Relaxed surfaces of VFe6Ge (P4/mmm)

Miller indices refer to the conventional cell with roughly a = 4.0 Å, c = 5.8 Å. A slab's termination, or an adsorbate's site, needn't be the most stable one. Unless it was free, the lattice is the bulk crystal's, which may come from another functional.

A (112) slab (30 Fe, 5 Ge and 5 V atoms, net moment 59.6 μB), relaxed in RPBE:
40
Lattice="5.7267 0 0 0 8.2314 0 0 0 22.8288" pbc="T T F"
Ge 2.863 2.178 7.084
Fe 1.482 0.085 7.317
Fe 4.245 0.085 7.317
Fe 0 2.171 7.314
Fe 1.431 4.254 7.317
Fe 4.295 4.254 7.317
Fe 0 6.301 7.344
V 2.863 6.304 7.333
Fe 1.449 2.23 9.345
Fe 4.278 2.23 9.345
V 0 4.268 9.341
Fe 1.439 6.298 9.33
Fe 4.287 6.298 9.33
Ge 0 0.151 9.363
Fe 2.863 0.162 9.374
Fe 2.863 4.265 9.359
Fe 1.43 0.223 11.44
Fe 4.296 0.223 11.44
Fe 0 2.255 11.414
V 2.863 2.255 11.414
Fe 1.43 4.287 11.389
Fe 4.296 4.287 11.389
Fe 0 6.371 11.414
Ge 2.863 6.371 11.414
V 0 0.243 13.488
Fe 2.863 0.246 13.47
Fe 1.449 2.28 13.484
Fe 4.278 2.28 13.484
Fe 2.863 4.348 13.455
Ge 0 4.359 13.466
Fe 1.439 6.443 13.498
Fe 4.287 6.443 13.498
Fe 1.431 0.256 15.512
Fe 4.295 0.256 15.512
Fe 0 2.339 15.515
Fe 1.482 4.426 15.512
Fe 4.245 4.426 15.512
Fe 0 6.44 15.485
V 2.863 6.438 15.496
Ge 2.863 2.333 15.745

A (112) slab with CH3 added as an adsorbate (1 C, 60 Fe, 10 Ge, 3 H and 10 V atoms, net moment 119.1 μB), relaxed in RPBE with the first 48 atoms held:
84
Lattice="5.7267 8.2314 0 -5.7267 8.2314 0 0 0 22.8288" pbc="T T F"
Ge -2.863 10.409 5.834
Ge 2.863 10.409 5.834
Fe 0 2.171 6.064
Fe -1.431 4.254 6.067
Fe 1.431 4.254 6.067
V -2.863 6.304 6.083
Fe 0 6.301 6.094
V 2.863 6.304 6.083
Fe -4.245 8.316 6.067
Fe -1.482 8.316 6.067
Fe 1.482 8.316 6.067
Fe 4.245 8.316 6.067
Fe 0 10.403 6.064
Fe -1.431 12.485 6.067
Fe 1.431 12.485 6.067
Fe 0 14.533 6.094
Ge 0 0.151 8.113
Fe -1.449 2.23 8.095
Fe 1.449 2.23 8.095
Fe -2.863 4.265 8.109
V 0 4.268 8.091
Fe 2.863 4.265 8.109
Fe -4.287 6.298 8.08
Fe -1.439 6.298 8.08
Fe 1.439 6.298 8.08
Fe 4.287 6.298 8.08
Fe -2.863 8.393 8.124
Ge 0 8.383 8.113
Fe 2.863 8.393 8.124
Fe -1.449 10.462 8.095
Fe 1.449 10.462 8.095
V 0 12.499 8.091
Fe -1.43 4.287 10.139
Fe 1.43 4.287 10.139
Fe -1.43 12.519 10.139
Fe 1.43 12.519 10.139
Fe 0 2.255 10.164
Ge -2.863 6.371 10.164
Fe 0 6.371 10.164
Ge 2.863 6.371 10.164
Fe -4.296 8.454 10.19
Fe -1.43 8.454 10.19
Fe 1.43 8.454 10.19
Fe 4.296 8.454 10.19
V -2.863 10.487 10.164
Fe 0 10.487 10.164
V 2.863 10.487 10.164
Fe 0 14.602 10.164
V -0.004 0.235 12.232
Fe -1.448 2.28 12.223
Fe 1.453 2.273 12.228
Fe -2.874 4.347 12.221
Fe 2.865 4.347 12.202
Ge 0.009 4.359 12.198
Fe -4.285 6.443 12.248
Fe -2.862 8.463 12.213
V -0.004 8.47 12.241
Fe 2.863 8.479 12.222
Fe -1.452 10.507 12.229
Fe 1.437 10.516 12.243
Ge 0.005 12.592 12.221
Fe -1.44 6.433 12.252
Fe 1.444 6.445 12.254
Fe 4.297 6.441 12.261
Fe 0.003 2.344 14.247
Fe -1.449 4.404 14.239
Fe -0.012 6.435 14.237
V 2.87 6.437 14.24
Fe -4.297 8.535 14.231
Fe 1.48 4.42 14.259
V -2.91 6.416 14.282
Fe -1.463 8.461 14.26
Fe 1.426 8.482 14.265
Fe 4.311 8.482 14.264
Fe -0.024 10.544 14.251
Fe -1.498 12.637 14.261
Fe 1.445 12.632 14.316
Fe 0.006 14.651 14.262
Ge -2.858 10.561 14.506
Ge 2.865 10.56 14.455
C 1.345 13.968 15.98
H -3.51 6.345 16.345
H 0.449 14.552 16.314
H 1.349 13.062 16.614

A (112) slab with CH3 added as an adsorbate (1 C, 60 Fe, 10 Ge, 3 H and 10 V atoms, net moment 119 μB), relaxed in RPBE with the first 48 atoms held:
84
Lattice="5.7267 8.2314 0 -5.7267 8.2314 0 0 0 22.8288" pbc="T T F"
Ge -2.863 10.409 5.834
Ge 2.863 10.409 5.834
Fe 0 2.171 6.064
Fe -1.431 4.254 6.067
Fe 1.431 4.254 6.067
V -2.863 6.304 6.083
Fe 0 6.301 6.094
V 2.863 6.304 6.083
Fe -4.245 8.316 6.067
Fe -1.482 8.316 6.067
Fe 1.482 8.316 6.067
Fe 4.245 8.316 6.067
Fe 0 10.403 6.064
Fe -1.431 12.485 6.067
Fe 1.431 12.485 6.067
Fe 0 14.533 6.094
Ge 0 0.151 8.113
Fe -1.449 2.23 8.095
Fe 1.449 2.23 8.095
Fe -2.863 4.265 8.109
V 0 4.268 8.091
Fe 2.863 4.265 8.109
Fe -4.287 6.298 8.08
Fe -1.439 6.298 8.08
Fe 1.439 6.298 8.08
Fe 4.287 6.298 8.08
Fe -2.863 8.393 8.124
Ge 0 8.383 8.113
Fe 2.863 8.393 8.124
Fe -1.449 10.462 8.095
Fe 1.449 10.462 8.095
V 0 12.499 8.091
Fe -1.43 4.287 10.139
Fe 1.43 4.287 10.139
Fe -1.43 12.519 10.139
Fe 1.43 12.519 10.139
Fe 0 2.255 10.164
Ge -2.863 6.371 10.164
Fe 0 6.371 10.164
Ge 2.863 6.371 10.164
Fe -4.296 8.454 10.19
Fe -1.43 8.454 10.19
Fe 1.43 8.454 10.19
Fe 4.296 8.454 10.19
V -2.863 10.487 10.164
Fe 0 10.487 10.164
V 2.863 10.487 10.164
Fe 0 14.602 10.164
V 0 0.236 12.239
Fe -1.449 2.278 12.228
Fe 1.449 2.278 12.228
Fe -2.881 4.343 12.228
Fe 2.881 4.343 12.227
Ge 0 4.356 12.212
Fe -4.294 6.448 12.248
Fe -1.444 6.438 12.247
Fe 1.444 6.438 12.247
Fe 4.294 6.448 12.248
Fe -2.863 8.477 12.213
V 0 8.47 12.234
Fe 2.863 8.477 12.213
Fe -1.438 10.514 12.233
Fe 1.438 10.514 12.233
Ge 0 12.597 12.23
V -2.864 6.445 14.224
Fe 0 6.43 14.226
V 2.864 6.445 14.224
Fe 0 10.515 14.247
Fe 0 2.34 14.254
Fe -1.482 4.418 14.266
Fe 1.482 4.418 14.266
Fe -4.288 8.492 14.258
Fe -1.439 8.477 14.256
Fe 1.439 8.477 14.256
Fe 4.288 8.492 14.258
Fe -1.455 12.658 14.338
Fe 1.455 12.658 14.338
Fe 0 14.657 14.277
Ge -2.856 10.564 14.467
Ge 2.856 10.564 14.467
C 0 13.222 15.975
H -0.879 12.668 16.388
H 0.879 12.668 16.388
H 0 14.202 16.491

A (112) slab (60 Fe, 10 Ge and 10 V atoms, net moment 119.2 μB), relaxed in RPBE with the first 48 atoms held:
80
Lattice="5.7267 8.2314 0 -5.7267 8.2314 0 0 0 22.8288" pbc="T T F"
Ge -2.863 10.409 5.834
Ge 2.863 10.409 5.834
Fe 0 2.171 6.064
Fe -1.431 4.254 6.067
Fe 1.431 4.254 6.067
V -2.863 6.304 6.083
Fe 0 6.301 6.094
V 2.863 6.304 6.083
Fe -4.245 8.316 6.067
Fe -1.482 8.316 6.067
Fe 1.482 8.316 6.067
Fe 4.245 8.316 6.067
Fe 0 10.403 6.064
Fe -1.431 12.485 6.067
Fe 1.431 12.485 6.067
Fe 0 14.533 6.094
Ge 0 0.151 8.113
Fe -1.449 2.23 8.095
Fe 1.449 2.23 8.095
Fe -2.863 4.265 8.109
V 0 4.268 8.091
Fe 2.863 4.265 8.109
Fe -4.287 6.298 8.08
Fe -1.439 6.298 8.08
Fe 1.439 6.298 8.08
Fe 4.287 6.298 8.08
Fe -2.863 8.393 8.124
Ge 0 8.383 8.113
Fe 2.863 8.393 8.124
Fe -1.449 10.462 8.095
Fe 1.449 10.462 8.095
V 0 12.499 8.091
Fe -1.43 4.287 10.139
Fe 1.43 4.287 10.139
Fe -1.43 12.519 10.139
Fe 1.43 12.519 10.139
Fe 0 2.255 10.164
Ge -2.863 6.371 10.164
Fe 0 6.371 10.164
Ge 2.863 6.371 10.164
Fe -4.296 8.454 10.19
Fe -1.43 8.454 10.19
Fe 1.43 8.454 10.19
Fe 4.296 8.454 10.19
V -2.863 10.487 10.164
Fe 0 10.487 10.164
V 2.863 10.487 10.164
Fe 0 14.602 10.164
V 0 0.241 12.238
Fe -1.449 2.278 12.234
Fe 1.448 2.278 12.231
Fe -2.863 4.348 12.205
Fe 2.863 4.347 12.205
Ge 0 4.358 12.215
Fe -4.287 6.444 12.249
Fe -1.439 6.444 12.249
Fe 4.287 6.443 12.249
Fe -2.863 8.476 12.219
V 0.001 8.472 12.238
Fe 2.864 8.475 12.219
Fe -1.448 10.51 12.232
Fe 1.45 10.51 12.234
Ge 0.001 12.59 12.216
Fe 1.44 6.443 12.25
V -2.864 6.437 14.246
Fe 0 6.439 14.236
V 2.864 6.438 14.244
Fe 0.001 14.668 14.235
Fe 0.001 2.338 14.263
Fe -1.478 4.422 14.262
Fe 1.481 4.423 14.262
Fe -4.297 8.485 14.26
Fe -1.431 8.487 14.26
Fe 1.432 8.487 14.26
Fe 4.296 8.486 14.259
Fe 0 10.568 14.263
Fe -1.482 12.652 14.261
Fe 1.482 12.652 14.263
Ge -2.866 10.561 14.492
Ge 2.865 10.561 14.501
